Relaxed point defects in BaTiO3 (P4mm)

Each is one defect in a periodic cell, named by the atoms that it adds and removes. Nearby atoms may have rearranged, and its site needn't be the most stable one. Unless it was free, the lattice is the bulk crystal's, which may come from another functional.

Lu in place of one Ti atom (Ba12LuO36Ti11, charge +1), loosely relaxed in r2SCAN:
60
Lattice="-3.9724 -7.9447 -4.1127 3.9724 -7.9447 4.1127 -7.9447 3.9724 4.1127" pbc="T T T"
Ti -6.175 -5.948 -2.087
O -1.993 -11.912 -2.002
O -3.964 -9.95 -2.001
O -2.113 -7.976 -1.98
O -3.411 -7.204 -2.026
O -5.977 -7.899 -1.943
Ba -0.023 -7.922 -0.016
Ba -7.956 -3.945 -0.031
Ba -0.014 -3.912 0.002
O -1.975 -9.955 0.131
O -5.954 -9.922 0.107
O -9.958 -5.977 0.085
O -5.916 -5.925 0.058
Ba -3.962 -3.881 0.063
O -5.908 -1.966 0.088
O -1.907 -13.902 0.199
Ba -4.033 -8.033 0.213
O -1.996 -5.907 0.161
O -1.985 -1.928 0.162
Ti -9.979 -6.066 1.936
Ti -5.902 -1.956 1.937
Ti -6.039 -9.965 2.045
Ti -1.995 -9.91 1.98
Ti -5.957 -5.916 1.951
Ti -1.993 -5.896 2.007
Ti -1.967 -1.9 2.018
Lu -9.806 -1.818 2.02
O -3.992 -13.843 2.096
O 1.87 -11.705 2.125
O -3.906 -9.992 2.119
O -7.963 -9.909 2.063
O 0.008 -9.834 2.086
O -6.004 -7.865 2.086
O -1.99 -7.943 2.118
O 1.97 -7.884 2.076
O -8.017 -5.851 2.069
O -3.989 -5.939 2.113
O 0.012 -5.936 2.122
O -5.925 -3.953 2.086
O -1.977 -3.977 2.129
O -7.764 -1.976 2.105
O -3.936 -1.968 2.123
O -5.912 0.039 2.089
O -1.819 -11.99 2.15
O -5.966 -9.876 3.987
Ba -7.982 -7.896 4.025
Ba -3.969 -7.911 4.024
Ba -0.005 -7.92 4.078
Ba -3.971 -3.933 4.059
Ba -0.032 -3.941 4.106
Ba -3.97 -0.006 4.112
O -1.992 -5.953 4.201
O -5.996 -5.896 4.166
O -5.966 -1.949 4.221
Ti -2.096 -5.975 6.048
Ti -6.051 -5.884 6.005
Ti -5.998 -1.994 6.039
O -3.977 -5.97 6.149
O -2.005 -3.979 6.19
Ba -4.031 -4.022 8.039

Lu in place of one Ti atom (Ba26LuO78Ti25, charge -1), loosely relaxed in r2SCAN:
130
Lattice="11.9171 3.9724 0 0 11.9171 -4.1127 3.9724 0 12.338" pbc="T T T"
O 5.991 13.899 -4.032
Ti 1.985 9.899 -2.182
Ti 5.956 9.933 -2.17
Ti 9.924 9.934 -2.167
Ti 9.933 13.904 -2.172
O 1.991 7.91 -2.011
O 5.97 7.933 -2.018
O 3.998 9.896 -2.026
O 7.955 9.913 -2.018
O 11.916 9.92 -2.016
O 1.99 11.757 -1.998
O 5.994 11.893 -2.023
O 9.929 11.902 -2.017
O 7.978 13.888 -2.004
O 11.907 13.867 -2.023
O 1.988 1.982 -0.132
Ba 3.98 3.978 -0.053
Ba 11.91 7.952 -0.053
Ba 7.945 3.97 -0.048
Ba 3.978 7.946 -0.04
Ba 7.938 7.949 -0.043
Ba 4.001 11.9 -0.013
Ba 7.947 11.919 -0.031
Ba 11.913 11.918 -0.039
O 1.987 5.985 0.086
O 5.959 5.96 0.093
O 9.901 5.96 0.075
O 1.991 9.914 0.117
O 5.962 9.932 0.103
O 9.929 9.934 0.099
O 9.938 13.904 0.111
Ti 5.992 1.984 1.934
Ti 1.987 5.987 1.935
Ti 5.957 5.954 1.941
Ti 9.899 5.956 1.929
Ti 9.93 9.927 1.944
Lu 1.988 1.985 2.027
Ti 1.988 9.927 1.954
Ti 5.965 9.924 1.955
Ti 9.927 13.894 1.959
O 4.134 1.981 2.117
O 5.988 3.986 2.088
O 9.904 3.957 2.088
O 1.988 4.131 2.122
O 3.989 5.994 2.093
O 7.915 5.971 2.107
O 11.758 5.964 2.115
O 1.989 7.982 2.123
O 5.966 7.958 2.094
O 9.9 7.968 2.09
O 3.981 9.942 2.099
O 7.943 9.948 2.099
O 11.9 9.968 2.093
O 5.96 11.916 2.102
O 9.924 11.928 2.102
O 11.919 13.913 2.1
Ba 4.001 3.988 4.1
Ba 7.941 3.967 4.084
Ba 11.896 3.951 4.096
Ba 3.977 7.949 4.078
Ba 7.938 7.944 4.076
Ba 11.895 7.965 4.096
Ba 3.987 11.923 4.084
Ba 7.936 11.925 4.078
Ba 11.916 11.922 4.078
O 5.984 1.985 4.246
O 5.955 5.958 4.223
O 9.906 5.958 4.233
O 5.963 9.917 4.21
O 9.932 9.931 4.22
O 13.904 9.952 4.236
O 9.948 13.901 4.211
O 13.909 13.906 4.222
O 1.985 1.987 4.274
Ti 5.962 1.983 6.099
Ti 5.962 5.961 6.071
Ti 9.925 5.952 6.068
Ti 13.901 5.955 6.115
Ti 5.955 9.93 6.06
Ti 9.927 9.93 6.064
Ti 13.905 9.929 6.068
Ti 9.927 13.902 6.059
Ti 13.898 13.899 6.061
O 3.973 1.99 6.222
O 7.958 1.992 6.221
O 5.96 3.979 6.215
O 9.932 3.975 6.216
O 13.905 3.978 6.228
O 3.975 5.957 6.214
O 7.944 5.958 6.221
O 11.912 5.961 6.221
O 5.962 7.937 6.205
O 9.932 7.947 6.214
O 13.903 7.95 6.226
O 3.977 9.927 6.211
O 7.952 9.928 6.212
O 11.918 9.93 6.212
O 5.963 11.889 6.182
O 9.936 11.912 6.213
O 13.908 11.919 6.222
O 11.93 13.9 6.204
Ba 3.986 3.964 8.197
Ba 7.936 3.96 8.193
Ba 11.915 3.968 8.193
Ba 3.972 7.935 8.185
Ba 7.948 7.936 8.185
Ba 11.915 7.945 8.194
Ba 3.968 11.907 8.172
Ba 7.953 11.908 8.174
Ba 11.925 11.911 8.186
O 5.964 1.984 8.308
O 5.959 5.965 8.318
O 9.929 5.955 8.327
O 13.89 5.959 8.318
O 5.962 9.899 8.302
O 9.936 9.927 8.32
O 13.904 9.927 8.328
O 13.907 13.899 8.32
Ti 5.956 1.987 10.236
Ti 5.957 5.956 10.169
Ti 9.932 5.961 10.17
Ti 13.902 5.959 10.174
O 3.949 1.982 10.291
O 7.976 1.981 10.295
O 5.962 3.987 10.296
O 9.936 3.968 10.324
O 13.907 3.971 10.325
O 7.953 5.949 10.321
O 11.915 5.952 10.313
O 13.905 7.938 10.325
